Relaxed crystal structures

BaY2NiO5 (Immm), relaxed in PBE:
{"group": "Immm", "cell": {"a": 3.787, "b": 5.785, "c": 11.385}, "sites": [["Ni", "2a", 0, 0, 0], ["Ba", "2c", 0.5, 0.5, 0], ["Y", "4j", 0.5, 0, 0.2021], ["O", "8l", 0, 0.2404, 0.1493], ["O", "2b", 0.5, 0, 0]]}

NiO (Fm-3m), relaxed in PBE:
{"group": "Fm-3m", "cell": {"a": 4.192}, "sites": [["Ni", "4a", 0, 0, 0], ["O", "4b", 0.5, 0.5, 0.5]]}

La2NiO4 (Cmce), relaxed in PBE:
{"group": "Cmce", "cell": {"a": 5.459, "b": 12.481, "c": 5.653}, "sites": [["Ni", "4a", 0, 0, 0], ["La", "8f", 0, 0.3637, 0.9849], ["O", "8e", 0.25, 0.986, 0.25], ["O", "8f", 0, 0.1784, 0.056]]}

Mg3NiO4 (Pm-3m), relaxed in PBE:
{"group": "Pm-3m", "cell": {"a": 4.232}, "sites": [["Ni", "1a", 0, 0, 0], ["Mg", "3c", 0, 0.5, 0.5], ["O", "3d", 0.5, 0, 0], ["O", "1b", 0.5, 0.5, 0.5]]}

NiFeCrO4 (Imma), relaxed in PBE:
{"group": "Imma", "cell": {"a": 5.904, "b": 5.856, "c": 8.315}, "sites": [["Fe", "4e", 0, 0.25, 0.8835], ["Ni", "4b", 0, 0, 0.5], ["Cr", "4c", 0.25, 0.25, 0.25], ["O", "8h", 0, 0.9787, 0.748], ["O", "8i", 0.2618, 0.25, 0.0126]]}

PbNiO3 (R3c), relaxed in PBE:
{"group": "R3c", "cell": {"a": 5.442, "c": 13.952}, "sites": [["Pb", "6a", 0, 0, 0.2864], ["Ni", "6a", 0, 0, 0.0054], ["O", "18b", 0.0679, 0.3477, 0.0781]]}

Li2NiTiO4 (Imma), relaxed in PBE:
{"group": "Imma", "cell": {"a": 8.29, "b": 5.882, "c": 5.879}, "sites": [["Ti", "4a", 0, 0, 0], ["Li", "4b", 0, 0, 0.5], ["Ni", "4c", 0.25, 0.25, 0.25], ["Li", "4d", 0.25, 0.25, 0.75], ["O", "4e", 0, 0.25, 0.2383], ["O", "4e", 0, 0.25, 0.7771], ["O", "8f", 0.2365, 0, 0]]}

Ca3NiO4 (Pm-3m), relaxed in PBE:
{"group": "Pm-3m", "cell": {"a": 4.692}, "sites": [["Ni", "1a", 0, 0, 0], ["Ca", "3c", 0, 0.5, 0.5], ["O", "3d", 0.5, 0, 0], ["O", "1b", 0.5, 0.5, 0.5]]}

Mg2ZnNiO4 (P4/mmm), relaxed in PBE:
{"group": "P4/mmm", "cell": {"a": 4.259, "c": 4.247}, "sites": [["Ni", "1a", 0, 0, 0], ["Zn", "1c", 0.5, 0.5, 0], ["Mg", "2e", 0, 0.5, 0.5], ["O", "2f", 0, 0.5, 0], ["O", "1b", 0, 0, 0.5], ["O", "1d", 0.5, 0.5, 0.5]]}

MgNiO2 (P4/mmm), relaxed in PBE:
{"group": "P4/mmm", "cell": {"a": 2.982, "c": 4.208}, "sites": [["Ni", "1a", 0, 0, 0], ["Mg", "1d", 0.5, 0.5, 0.5], ["O", "1c", 0.5, 0.5, 0], ["O", "1b", 0, 0, 0.5]]}
